Relaxed structures from a DFT study of interstitial B at the Σ5 (310)[001] symmetric tilt grain boundary in θ-CuAl2

They can include metastable forms and reference structures, such as a clean host or a free molecule. Learned potentials proposed many of the starting structures, and made any amorphous part.

A periodic cell (Al112BCu56), relaxed in r2SCAN with the first 28 atoms held:
169
Lattice="9.5995 0 0 -2.3999 9.4891 0 0 0 26.7024" pbc="T T T"
Cu 1.197 1.057 0
Cu 3.603 1.057 0
Cu 5.996 1.057 0
Cu 8.403 1.057 0
Al 0 3.394 0
Al 4.8 3.394 0
Al 2.4 5.23 0
Al 7.2 5.23 0
Al 0 6.384 0
Al 4.8 6.384 0
Al 2.4 8.301 0
Al 7.2 8.301 0
Al 0 8.804 1.514
Al 4.8 8.804 1.514
Al 2.4 2.554 1.641
Al 7.2 2.554 1.641
Cu -1.173 4.744 1.987
Cu 1.174 4.744 1.987
Cu 3.627 4.744 1.987
Cu 5.973 4.744 1.987
Cu -1.173 4.744 24.716
Cu 1.174 4.744 24.716
Cu 3.627 4.744 24.716
Cu 5.973 4.744 24.716
Al 2.4 2.554 25.062
Al 7.2 2.554 25.062
Al 0 8.804 25.188
Al 4.8 8.804 25.188
Al -0.003 0.731 2.243
Al 4.797 0.728 2.24
Al 2.393 6.947 2.27
Al 7.195 6.946 2.269
Al -0.006 3.115 3.519
Al 4.792 3.109 3.512
Al -0.007 6.302 3.614
Al 4.794 6.303 3.609
Cu -1.204 8.557 3.779
Cu 1.187 8.562 3.786
Cu 3.593 8.56 3.786
Cu 5.985 8.563 3.778
Al 2.392 1.306 4.076
Al 7.187 1.306 4.069
Al 2.395 4.493 4.214
Al 7.193 4.492 4.21
Al -0.017 0.596 5.437
Al 2.375 6.93 5.368
Al 7.17 6.931 5.365
Al 4.785 0.595 5.457
Cu 1.189 2.831 5.738
Cu 3.583 2.832 5.731
Cu 5.983 2.831 5.725
Cu 8.382 2.823 5.725
Al -0.017 5.064 5.997
Al 4.767 5.078 5.987
Al -0.021 8.273 6.038
Al 4.777 8.283 6.04
Al 2.377 1.184 7.272
Al 7.157 1.194 7.276
Al 7.173 4.413 7.32
Al 2.38 4.387 7.383
Cu -1.238 6.643 7.594
Cu 1.159 6.643 7.599
Cu 5.954 6.648 7.598
Cu 3.555 6.656 7.601
Al 7.151 8.865 7.837
Al 2.348 8.889 7.877
Al -0.026 2.546 7.952
Al 4.754 2.55 7.959
Al -0.076 5.002 9.117
Al 4.745 4.997 9.114
Al -0.046 8.154 9.27
Al 4.75 8.175 9.251
Cu 1.145 0.867 9.472
Cu 5.954 0.931 9.545
Cu 8.336 0.9 9.511
Cu 3.542 0.92 9.55
Al 7.073 3.236 9.687
Al 2.348 3.127 9.823
Al 2.341 6.402 9.808
Al 7.142 6.392 9.816
Al -0.233 2.585 10.886
Al 4.774 2.557 11.062
Al 2.352 8.788 11.108
Al 7.181 8.768 11.081
Cu 1.177 4.759 11.302
Cu 3.541 4.838 11.327
Cu 5.962 4.787 11.367
Cu 8.304 4.791 11.396
Al -0.017 6.943 11.736
Al 4.786 6.997 11.726
Al 7.155 0.731 11.826
Al 2.38 0.812 11.819
B 1.391 2.753 12.211
Al -0.008 1.279 13.311
Al 7.196 3.209 13.334
Al 0.099 4.197 13.338
Al 4.712 4.228 13.336
Al 2.379 6.142 13.349
Al 7.165 6.171 13.34
Cu -1.232 8.504 13.324
Cu 1.172 8.498 13.343
Cu 5.98 8.512 13.346
Al 4.796 1.233 13.381
Cu 3.568 8.484 13.355
Al 2.427 2.974 14.047
Al 7.188 0.735 14.871
Al 2.372 0.51 15.015
Al -0.05 6.984 14.989
Al 4.787 6.984 14.98
Cu 6.013 4.768 15.295
Cu 8.363 4.766 15.29
Cu 1.193 4.826 15.396
Cu 3.564 4.808 15.369
Al 2.398 8.772 15.622
Al 7.148 8.768 15.613
Al -0.014 2.559 15.677
Al 4.787 2.582 15.696
Al 2.376 6.414 16.904
Al 7.186 6.381 16.868
Al 2.381 3.198 17.012
Al 7.188 3.226 16.969
Cu 1.175 0.922 17.209
Cu 3.584 0.935 17.2
Cu 5.989 0.95 17.161
Cu 8.37 0.946 17.151
Al 4.78 8.194 17.435
Al -0.021 8.19 17.455
Al -0.026 5.014 17.58
Al 4.795 5.016 17.571
Al -0.011 2.574 18.747
Al 4.792 2.58 18.747
Al 2.387 8.9 18.835
Al 7.169 8.891 18.836
Cu -1.214 6.66 19.098
Cu 1.182 6.667 19.116
Cu 3.585 6.671 19.1
Cu 5.984 6.663 19.092
Al 2.39 1.2 19.442
Al 7.189 1.211 19.417
Al 2.394 4.43 19.383
Al 7.191 4.417 19.358
Al -0.017 5.079 20.709
Al 4.796 5.086 20.706
Al -0.008 8.289 20.669
Al 4.797 8.3 20.654
Cu 1.198 2.84 20.981
Cu 3.596 2.842 20.979
Cu 5.998 2.842 20.976
Cu 8.395 2.835 20.974
Al 0.001 0.6 21.247
Al 4.798 0.607 21.251
Al 2.393 6.942 21.338
Al 7.187 6.936 21.329
Al 2.401 4.503 22.492
Al 7.2 4.501 22.491
Al 2.399 1.309 22.628
Al 7.2 1.31 22.626
Cu -1.195 8.563 22.92
Cu 1.197 8.566 22.922
Cu 3.605 8.568 22.914
Cu 5.996 8.567 22.919
Al 0.002 6.305 23.091
Al 4.801 6.307 23.088
Al -0.002 3.12 23.189
Al 4.801 3.118 23.189
Al 2.402 6.948 24.433
Al 7.199 6.948 24.433
Al 0.001 0.731 24.46
Al 4.803 0.732 24.461

A periodic cell (Al112BCu56), relaxed in r2SCAN with the first 28 atoms held:
169
Lattice="9.5995 0 0 -2.3999 9.4891 0 0 0 26.7024" pbc="T T T"
Cu 1.197 1.057 0
Cu 3.603 1.057 0
Cu 5.996 1.057 0
Cu 8.403 1.057 0
Al 0 3.394 0
Al 4.8 3.394 0
Al 2.4 5.23 0
Al 7.2 5.23 0
Al 0 6.384 0
Al 4.8 6.384 0
Al 2.4 8.301 0
Al 7.2 8.301 0
Al 0 8.804 1.514
Al 4.8 8.804 1.514
Al 2.4 2.554 1.641
Al 7.2 2.554 1.641
Cu -1.173 4.744 1.987
Cu 1.174 4.744 1.987
Cu 3.627 4.744 1.987
Cu 5.973 4.744 1.987
Cu -1.173 4.744 24.716
Cu 1.174 4.744 24.716
Cu 3.627 4.744 24.716
Cu 5.973 4.744 24.716
Al 2.4 2.554 25.062
Al 7.2 2.554 25.062
Al 0 8.804 25.188
Al 4.8 8.804 25.188
Al 0.002 0.73 2.242
Al 4.801 0.731 2.241
Al 2.396 6.947 2.272
Al 7.198 6.948 2.272
Al -0.005 3.115 3.518
Al 4.795 3.116 3.517
Al -0.002 6.305 3.612
Al 4.799 6.305 3.611
Cu -1.2 8.563 3.787
Cu 1.19 8.569 3.783
Cu 3.6 8.565 3.782
Cu 5.993 8.566 3.786
Al 2.394 1.307 4.077
Al 7.2 1.307 4.077
Al 2.395 4.493 4.213
Al 7.199 4.492 4.214
Al 2.38 6.939 5.354
Al 7.192 6.932 5.365
Al -0.006 0.593 5.467
Al 4.792 0.595 5.458
Cu 1.192 2.829 5.731
Cu 3.589 2.825 5.733
Cu 5.99 2.829 5.727
Cu 8.389 2.823 5.737
Al -0.016 5.07 5.989
Al 4.792 5.069 5.987
Al -0.013 8.299 6.045
Al 4.787 8.295 6.035
Al 2.373 1.202 7.312
Al 7.175 1.203 7.296
Al 2.386 4.408 7.334
Al 7.18 4.402 7.342
Cu -1.217 6.646 7.6
Cu 1.178 6.659 7.587
Cu 3.579 6.651 7.569
Cu 5.984 6.651 7.59
Al 2.344 8.904 7.875
Al 7.192 8.896 7.882
Al -0.018 2.544 7.972
Al 4.769 2.553 7.969
Al -0.022 4.983 9.114
Al 4.781 4.991 9.117
Al 4.768 8.266 9.092
Al -0.037 8.183 9.245
Cu 5.945 0.94 9.544
Cu 1.162 0.918 9.59
Cu 3.545 0.944 9.588
Cu 8.363 0.94 9.588
Al 2.367 3.2 9.729
Al 7.187 3.177 9.73
Al 7.202 6.306 9.808
Al 2.385 6.372 9.772
Al 4.774 2.545 11.135
Al 2.249 8.724 11.083
Al 7.136 8.669 11.063
Al 0.036 2.496 11.157
Cu 1.195 4.822 11.292
Cu 3.557 4.74 11.361
Cu 6.012 4.719 11.351
Cu 8.377 4.654 11.407
Al 4.671 7.036 11.42
Al -0.094 6.937 11.653
Al 7.031 0.577 11.77
Al 2.234 0.687 11.895
Al 7.36 6.007 13.35
Al 9.119 0.895 13.354
Al 4.766 1.095 13.355
B 1.157 2.126 13.356
Al 7.006 3.178 13.354
Al 2.902 3.267 13.352
Al 0.147 4.114 13.353
Al 4.821 5.217 13.352
Al 2.193 6.111 13.352
Cu 5.863 8.124 13.353
Cu -1.337 8.327 13.354
Cu 3.485 8.344 13.352
Cu 1.068 8.436 13.354
Al 2.233 0.688 14.813
Al 7.031 0.572 14.936
Al -0.101 6.934 15.053
Cu 3.551 4.741 15.343
Cu 8.372 4.654 15.295
Al 4.664 7.034 15.285
Cu 6.006 4.72 15.356
Cu 1.191 4.824 15.414
Al 0.035 2.5 15.549
Al 4.768 2.546 15.572
Al 2.247 8.73 15.625
Al 7.132 8.669 15.645
Al 7.199 6.304 16.898
Al 2.381 6.372 16.933
Al 2.362 3.199 16.977
Al 7.179 3.177 16.975
Cu 1.158 0.918 17.115
Cu 3.541 0.946 17.12
Cu 8.359 0.942 17.116
Cu 5.942 0.941 17.159
Al -0.038 8.186 17.462
Al -0.027 4.984 17.591
Al 4.777 4.994 17.588
Al 4.768 8.269 17.611
Al -0.021 2.545 18.733
Al 4.766 2.556 18.734
Al 2.34 8.906 18.832
Al 7.188 8.896 18.823
Cu -1.219 6.646 19.105
Cu 1.175 6.66 19.118
Cu 3.576 6.655 19.134
Cu 5.982 6.652 19.115
Al 2.368 1.202 19.393
Al 7.169 1.205 19.408
Al 2.387 4.411 19.369
Al 7.177 4.403 19.361
Al -0.02 5.071 20.717
Al 4.788 5.071 20.717
Al -0.014 8.299 20.658
Al 4.787 8.296 20.668
Cu 1.19 2.831 20.971
Cu 3.586 2.827 20.97
Cu 5.989 2.832 20.976
Cu 8.387 2.823 20.966
Al -0.003 0.594 21.233
Al 4.792 0.598 21.246
Al 2.379 6.939 21.35
Al 7.189 6.931 21.34
Al 2.393 4.494 22.489
Al 7.199 4.491 22.49
Al 2.389 1.308 22.626
Al 7.195 1.306 22.625
Cu -1.2 8.563 22.914
Cu 1.19 8.57 22.922
Cu 3.6 8.565 22.92
Cu 5.993 8.568 22.919
Al 0 6.306 23.09
Al 4.8 6.308 23.091
Al -0.004 3.118 23.185
Al 4.795 3.119 23.185
Al 2.394 6.947 24.431
Al 7.196 6.948 24.431
Al 0.002 0.728 24.46
Al 4.802 0.73 24.461

A periodic cell (Al112BCu56), relaxed in r2SCAN with the first 28 atoms held:
169
Lattice="9.5995 0 0 -2.3999 9.4891 0 0 0 26.7024" pbc="T T T"
Cu 1.197 1.057 0
Cu 3.603 1.057 0
Cu 5.996 1.057 0
Cu 8.403 1.057 0
Al 0 3.394 0
Al 4.8 3.394 0
Al 2.4 5.23 0
Al 7.2 5.23 0
Al 0 6.384 0
Al 4.8 6.384 0
Al 2.4 8.301 0
Al 7.2 8.301 0
Al 0 8.804 1.514
Al 4.8 8.804 1.514
Al 2.4 2.554 1.641
Al 7.2 2.554 1.641
Cu -1.173 4.744 1.987
Cu 1.174 4.744 1.987
Cu 3.627 4.744 1.987
Cu 5.973 4.744 1.987
Cu -1.173 4.744 24.716
Cu 1.174 4.744 24.716
Cu 3.627 4.744 24.716
Cu 5.973 4.744 24.716
Al 2.4 2.554 25.062
Al 7.2 2.554 25.062
Al 0 8.804 25.188
Al 4.8 8.804 25.188
Al 0 0.739 2.24
Al 4.799 0.739 2.242
Al 2.398 6.953 2.272
Al 7.199 6.952 2.272
Al -0.005 3.125 3.519
Al 4.793 3.127 3.524
Al -0.002 6.315 3.611
Al 4.798 6.314 3.61
Cu -1.2 8.579 3.783
Cu 1.192 8.579 3.788
Cu 3.601 8.576 3.785
Cu 5.993 8.579 3.783
Al 2.398 1.326 4.08
Al 7.197 1.324 4.079
Al 2.396 4.516 4.216
Al 7.196 4.514 4.213
Al 2.384 6.957 5.369
Al 7.186 6.953 5.36
Al -0.006 0.613 5.461
Al 4.795 0.619 5.458
Cu 1.189 2.855 5.733
Cu 3.588 2.853 5.738
Cu 5.992 2.854 5.736
Cu 8.39 2.851 5.735
Al -0.019 5.098 6
Al 4.786 5.098 5.996
Al -0.017 8.326 6.039
Al 4.789 8.318 6.034
Al 2.379 1.236 7.296
Al 7.18 1.233 7.296
Al 2.382 4.443 7.334
Al 7.185 4.436 7.349
Cu -1.229 6.691 7.582
Cu 1.166 6.705 7.597
Cu 3.587 6.701 7.595
Cu 5.981 6.684 7.582
Al 2.374 8.943 7.874
Al 7.175 8.934 7.887
Al -0.022 2.616 7.972
Al 4.78 2.602 7.973
Al -0.048 5.05 9.139
Al 4.787 5.041 9.137
Al 4.827 8.243 9.216
Al -0.082 8.255 9.213
Cu 1.172 1.012 9.552
Cu 3.561 0.99 9.557
Cu 5.982 0.967 9.552
Cu 8.371 0.991 9.552
Al 7.17 3.242 9.748
Al 2.369 3.271 9.749
Al 2.37 6.362 9.701
Al 7.171 6.403 9.807
Al 2.366 8.88 11.037
Al -0.024 2.6 11.069
Al 4.76 2.608 11.076
Al 7.169 8.802 11.079
Cu 5.988 4.791 11.382
Cu 8.347 4.788 11.393
Cu 1.195 4.865 11.412
Cu 3.53 4.863 11.403
Al -0.1 7.009 11.604
Al 4.827 7.004 11.613
Al 2.356 0.678 11.822
Al 7.175 0.686 11.824
B 2.353 6.854 11.806
Al -0.03 1.175 13.342
Al 4.756 1.168 13.333
Cu -1.237 8.411 13.343
Cu 1.172 8.367 13.304
Cu 3.556 8.372 13.307
Cu 5.96 8.417 13.344
Al 2.393 3.047 13.394
Al 7.144 3.089 13.358
Al -0.034 4.152 13.371
Al 4.77 4.24 13.37
Al 7.169 6.084 13.37
Al 2.363 6.08 13.788
Al 2.367 0.626 14.878
Al 7.163 0.648 14.866
Al -0.087 6.912 15.035
Al 4.812 6.907 15.029
Cu 1.165 4.674 15.392
Cu 3.559 4.667 15.398
Cu 6.001 4.69 15.362
Cu 8.332 4.691 15.353
Al -0.038 2.48 15.646
Al 4.775 2.475 15.626
Al 2.366 8.69 15.591
Al 7.162 8.725 15.595
Al 2.369 6.324 16.902
Al 7.174 6.336 16.884
Al 2.368 3.122 16.999
Al 7.163 3.136 16.993
Cu 3.567 0.866 17.14
Cu 5.975 0.866 17.134
Cu 1.173 0.879 17.159
Cu 8.364 0.882 17.158
Al 4.774 8.136 17.444
Al -0.027 8.138 17.45
Al 4.782 4.948 17.601
Al -0.044 4.955 17.598
Al -0.019 2.507 18.743
Al 4.784 2.499 18.738
Al 7.171 8.849 18.823
Al 2.372 8.85 18.828
Cu -1.222 6.624 19.103
Cu 1.176 6.617 19.107
Cu 3.578 6.622 19.106
Cu 5.975 6.619 19.099
Al 2.384 1.16 19.417
Al 7.178 1.164 19.414
Al 2.386 4.377 19.365
Al 7.186 4.378 19.366
Al -0.019 5.046 20.714
Al 4.784 5.045 20.714
Al -0.012 8.258 20.661
Al 4.786 8.258 20.658
Cu 1.192 2.805 20.977
Cu 3.589 2.8 20.974
Cu 5.993 2.803 20.974
Cu 8.391 2.799 20.975
Al -0.002 0.568 21.237
Al 4.793 0.569 21.235
Al 2.386 6.915 21.337
Al 7.186 6.915 21.333
Al 2.399 4.478 22.49
Al 7.198 4.476 22.487
Al 2.394 1.288 22.632
Al 7.194 1.288 22.631
Cu -1.199 8.548 22.917
Cu 3.601 8.549 22.917
Cu 5.992 8.549 22.917
Cu 1.193 8.551 22.92
Al -0.001 6.293 23.083
Al 4.798 6.29 23.082
Al -0.004 3.11 23.19
Al 4.796 3.11 23.187
Al 2.398 6.942 24.434
Al 7.198 6.942 24.434
Al 0.001 0.716 24.457
Al 4.8 0.717 24.459

A periodic cell (Al112BCu56), relaxed in r2SCAN with the first 28 atoms held:
169
Lattice="9.5995 0 0 -2.3999 9.4891 0 0 0 26.7024" pbc="T T T"
Cu 1.197 1.057 0
Cu 3.603 1.057 0
Cu 5.996 1.057 0
Cu 8.403 1.057 0
Al 0 3.394 0
Al 4.8 3.394 0
Al 2.4 5.23 0
Al 7.2 5.23 0
Al 0 6.384 0
Al 4.8 6.384 0
Al 2.4 8.301 0
Al 7.2 8.301 0
Al 0 8.804 1.514
Al 4.8 8.804 1.514
Al 2.4 2.554 1.641
Al 7.2 2.554 1.641
Cu -1.173 4.744 1.987
Cu 1.174 4.744 1.987
Cu 3.627 4.744 1.987
Cu 5.973 4.744 1.987
Cu -1.173 4.744 24.716
Cu 1.174 4.744 24.716
Cu 3.627 4.744 24.716
Cu 5.973 4.744 24.716
Al 2.4 2.554 25.062
Al 7.2 2.554 25.062
Al 0 8.804 25.188
Al 4.8 8.804 25.188
Al 0.001 0.732 2.24
Al 4.802 0.731 2.243
Al 2.402 6.946 2.268
Al 7.199 6.946 2.272
Al -0.004 3.112 3.512
Al 4.797 3.114 3.52
Al -0.001 6.306 3.607
Al 4.801 6.3 3.616
Cu -1.198 8.563 3.778
Cu 1.196 8.56 3.779
Cu 3.605 8.559 3.784
Cu 5.995 8.561 3.788
Al 2.4 1.305 4.075
Al 7.204 1.308 4.071
Al 2.397 4.491 4.213
Al 7.201 4.494 4.21
Al 4.8 0.597 5.441
Al 2.394 6.933 5.365
Al 7.192 6.928 5.367
Al 0 0.596 5.45
Cu 1.196 2.831 5.724
Cu 3.592 2.829 5.74
Cu 5.997 2.831 5.729
Cu 8.394 2.83 5.728
Al -0.005 5.073 5.985
Al 4.783 5.07 6.003
Al -0.01 8.276 6.032
Al 4.789 8.285 6.046
Al 2.383 1.185 7.271
Al 7.2 1.197 7.279
Al 7.192 4.423 7.324
Al 2.379 4.381 7.381
Cu 1.19 6.636 7.591
Cu 3.59 6.64 7.601
Cu -1.21 6.66 7.594
Cu 5.988 6.663 7.608
Al 2.4 8.863 7.84
Al 7.191 8.896 7.872
Al 4.788 2.545 7.955
Al 0.005 2.554 7.958
Al -0.012 4.998 9.113
Al 4.815 5.005 9.118
Al -0.018 8.165 9.252
Al 4.787 8.168 9.271
Cu 1.196 0.923 9.544
Cu 3.595 0.871 9.473
Cu 6.002 0.899 9.518
Cu 8.383 0.931 9.545
Al 7.263 3.237 9.689
Al 2.388 3.126 9.823
Al 2.391 6.395 9.804
Al 7.203 6.402 9.823
Al 4.97 2.593 10.89
Al -0.041 2.553 11.061
Al 2.347 8.764 11.084
Al 7.177 8.794 11.106
Cu 1.191 4.822 11.328
Cu 3.557 4.766 11.297
Cu 6.025 4.808 11.396
Cu 8.366 4.782 11.368
Al -0.049 6.982 11.72
Al 4.74 6.958 11.741
Al 7.172 0.736 11.828
Al 2.357 0.809 11.814
B 3.333 2.759 12.204
Al 4.734 1.282 13.312
Al 7.127 3.208 13.333
Al 0.015 4.208 13.334
Al 4.627 4.204 13.337
Al 2.341 6.148 13.338
Al 7.157 6.166 13.348
Cu -1.251 8.505 13.338
Cu 1.16 8.506 13.329
Cu 5.948 8.486 13.347
Al -0.073 1.233 13.382
Cu 3.543 8.505 13.35
Al 2.305 2.974 14.045
Al 7.137 0.734 14.874
Al 2.353 0.508 15.012
Al -0.059 6.981 14.972
Al 4.763 6.985 14.989
Cu 5.964 4.761 15.294
Cu 8.315 4.765 15.291
Cu 1.165 4.816 15.357
Cu 3.534 4.822 15.397
Al 2.377 8.776 15.613
Al 7.121 8.763 15.62
Al -0.053 2.583 15.698
Al 4.747 2.558 15.676
Al 2.359 6.417 16.903
Al 7.16 6.374 16.868
Al 2.35 3.198 17.01
Al 7.143 3.224 16.967
Cu 1.152 0.924 17.195
Cu 3.559 0.925 17.209
Cu 5.963 0.947 17.154
Cu 8.347 0.949 17.162
Al -0.034 8.177 17.439
Al 4.764 8.203 17.447
Al -0.054 5.01 17.571
Al 4.761 5.016 17.576
Al -0.031 2.576 18.747
Al 4.769 2.573 18.747
Al 2.365 8.893 18.838
Al 7.157 8.894 18.834
Cu -1.232 6.663 19.098
Cu 1.166 6.656 19.108
Cu 3.57 6.672 19.11
Cu 5.966 6.663 19.086
Al 2.366 1.199 19.441
Al 7.167 1.211 19.416
Al 2.374 4.426 19.383
Al 7.176 4.417 19.356
Al -0.031 5.078 20.709
Al 4.779 5.083 20.703
Al -0.019 8.286 20.665
Al 4.782 8.3 20.656
Cu 1.182 2.839 20.98
Cu 3.582 2.836 20.98
Cu 5.984 2.843 20.974
Cu 8.381 2.834 20.974
Al -0.01 0.599 21.248
Al 4.79 0.605 21.249
Al 2.381 6.941 21.337
Al 7.176 6.937 21.329
Al 2.392 4.501 22.492
Al 7.194 4.501 22.491
Al 2.386 1.307 22.628
Al 7.189 1.312 22.628
Cu -1.202 8.562 22.922
Cu 1.191 8.566 22.923
Cu 3.599 8.566 22.915
Cu 5.99 8.567 22.917
Al 0 6.304 23.09
Al 4.799 6.306 23.086
Al -0.01 3.12 23.189
Al 4.793 3.116 23.189
Al 2.4 6.948 24.434
Al 7.194 6.947 24.432
Al -0.001 0.731 24.46
Al 4.803 0.731 24.462

A periodic cell (Al112BCu56), relaxed in r2SCAN with the first 28 atoms held:
169
Lattice="9.5995 0 0 -2.3999 9.4891 0 0 0 26.7024" pbc="T T T"
Cu 1.197 1.057 0
Cu 3.603 1.057 0
Cu 5.996 1.057 0
Cu 8.403 1.057 0
Al 0 3.394 0
Al 4.8 3.394 0
Al 2.4 5.23 0
Al 7.2 5.23 0
Al 0 6.384 0
Al 4.8 6.384 0
Al 2.4 8.301 0
Al 7.2 8.301 0
Al 0 8.804 1.514
Al 4.8 8.804 1.514
Al 2.4 2.554 1.641
Al 7.2 2.554 1.641
Cu -1.173 4.744 1.987
Cu 1.174 4.744 1.987
Cu 3.627 4.744 1.987
Cu 5.973 4.744 1.987
Cu -1.173 4.744 24.716
Cu 1.174 4.744 24.716
Cu 3.627 4.744 24.716
Cu 5.973 4.744 24.716
Al 2.4 2.554 25.062
Al 7.2 2.554 25.062
Al 0 8.804 25.188
Al 4.8 8.804 25.188
Al -0.001 0.734 2.241
Al 4.799 0.732 2.243
Al 2.398 6.949 2.274
Al 7.197 6.949 2.272
Al -0.002 3.117 3.518
Al 4.792 3.117 3.516
Al -0.002 6.307 3.616
Al 4.796 6.307 3.613
Cu -1.2 8.569 3.785
Cu 1.19 8.569 3.789
Cu 3.599 8.566 3.787
Cu 5.991 8.57 3.785
Al 2.399 1.316 4.076
Al 7.195 1.313 4.076
Al 2.398 4.501 4.213
Al 7.196 4.503 4.214
Al 2.382 6.94 5.375
Al 7.183 6.942 5.366
Al -0.008 0.605 5.458
Al 4.793 0.6 5.46
Cu 1.193 2.84 5.734
Cu 3.589 2.837 5.735
Cu 5.99 2.839 5.724
Cu 8.39 2.837 5.729
Al -0.011 5.085 5.999
Al 4.776 5.082 5.994
Al -0.013 8.297 6.048
Al 4.782 8.295 6.044
Al 2.381 1.205 7.292
Al 7.182 1.213 7.287
Al 7.18 4.428 7.321
Al 2.381 4.413 7.358
Cu -1.222 6.67 7.594
Cu 1.176 6.659 7.617
Cu 3.573 6.66 7.612
Cu 5.969 6.665 7.592
Al 2.371 8.896 7.874
Al 7.175 8.9 7.878
Al -0.016 2.568 7.964
Al 4.782 2.566 7.962
Al -0.023 5.007 9.138
Al 4.761 5.003 9.136
Al -0.028 8.204 9.241
Al 4.765 8.201 9.239
Cu 1.178 0.941 9.549
Cu 3.565 0.935 9.546
Cu 5.976 0.928 9.538
Cu 8.365 0.934 9.544
Al 7.169 3.211 9.696
Al 2.37 3.218 9.754
Al 2.372 6.338 9.84
Al 7.166 6.417 9.777
Al -0.026 2.544 11.011
Al 4.766 2.538 11.005
Al 2.352 8.748 11.077
Al 7.183 8.762 11.086
Cu 5.99 4.812 11.308
Cu 8.344 4.82 11.308
Cu 1.175 4.75 11.449
Cu 3.557 4.737 11.445
Al 0.007 6.998 11.678
Al 4.73 6.976 11.658
Al 7.162 0.627 11.802
Al 2.375 0.758 11.838
B 7.167 4.372 13.067
Al 2.363 3.211 13.342
Al -0.244 3.978 13.316
Al 4.977 3.96 13.312
Al 2.348 6.134 13.343
Cu 3.537 8.392 13.338
Cu 5.956 8.433 13.326
Cu -1.213 8.511 13.339
Cu 1.17 8.496 13.343
Al -0.096 1.177 13.357
Al 4.837 1.167 13.354
Al 7.19 6.4 13.673
Al 7.17 2.632 14.194
Al 2.374 0.764 14.849
Al 4.706 6.915 15.016
Al 0.03 6.976 15.011
Al 7.154 0.252 15.078
Cu 1.172 4.724 15.22
Cu 3.555 4.7 15.217
Cu 5.986 4.76 15.376
Cu 8.351 4.779 15.382
Al 2.291 8.715 15.634
Al 7.238 8.753 15.626
Al -0.019 2.539 15.708
Al 4.756 2.52 15.704
Al 2.366 3.216 16.946
Al 2.368 6.303 16.854
Al 7.17 6.389 16.897
Al 7.165 3.157 17.032
Cu 1.18 0.932 17.159
Cu 3.556 0.922 17.16
Cu 5.962 0.874 17.211
Cu 8.373 0.888 17.21
Al 4.768 8.135 17.465
Al -0.028 8.175 17.451
Al -0.011 4.989 17.561
Al 4.748 4.983 17.56
Al 4.779 2.545 18.745
Al -0.021 2.555 18.744
Al 2.359 8.859 18.84
Al 7.179 8.866 18.837
Cu -1.222 6.642 19.095
Cu 1.176 6.637 19.088
Cu 3.571 6.629 19.1
Cu 5.973 6.627 19.103
Al 2.38 4.391 19.343
Al 2.376 1.191 19.419
Al 7.178 1.175 19.446
Al 7.185 4.406 19.38
Al -0.013 8.278 20.65
Al -0.014 5.068 20.703
Al 4.773 5.063 20.712
Al 4.785 8.257 20.668
Cu 1.191 2.827 20.972
Cu 3.585 2.822 20.972
Cu 5.987 2.825 20.977
Cu 8.387 2.822 20.975
Al -0.008 0.588 21.242
Al 4.791 0.587 21.246
Al 2.379 6.921 21.331
Al 7.186 6.926 21.334
Al 2.396 4.488 22.494
Al 7.197 4.49 22.491
Al 2.393 1.303 22.631
Al 7.19 1.3 22.63
Cu -1.199 8.556 22.912
Cu 1.192 8.56 22.917
Cu 3.598 8.555 22.919
Cu 5.992 8.559 22.919
Al 0.002 6.299 23.084
Al 4.798 6.301 23.087
Al -0.005 3.115 23.188
Al 4.793 3.115 23.188
Al 2.397 6.944 24.432
Al 7.197 6.946 24.433
Al 0.002 0.725 24.457
Al 4.8 0.726 24.457
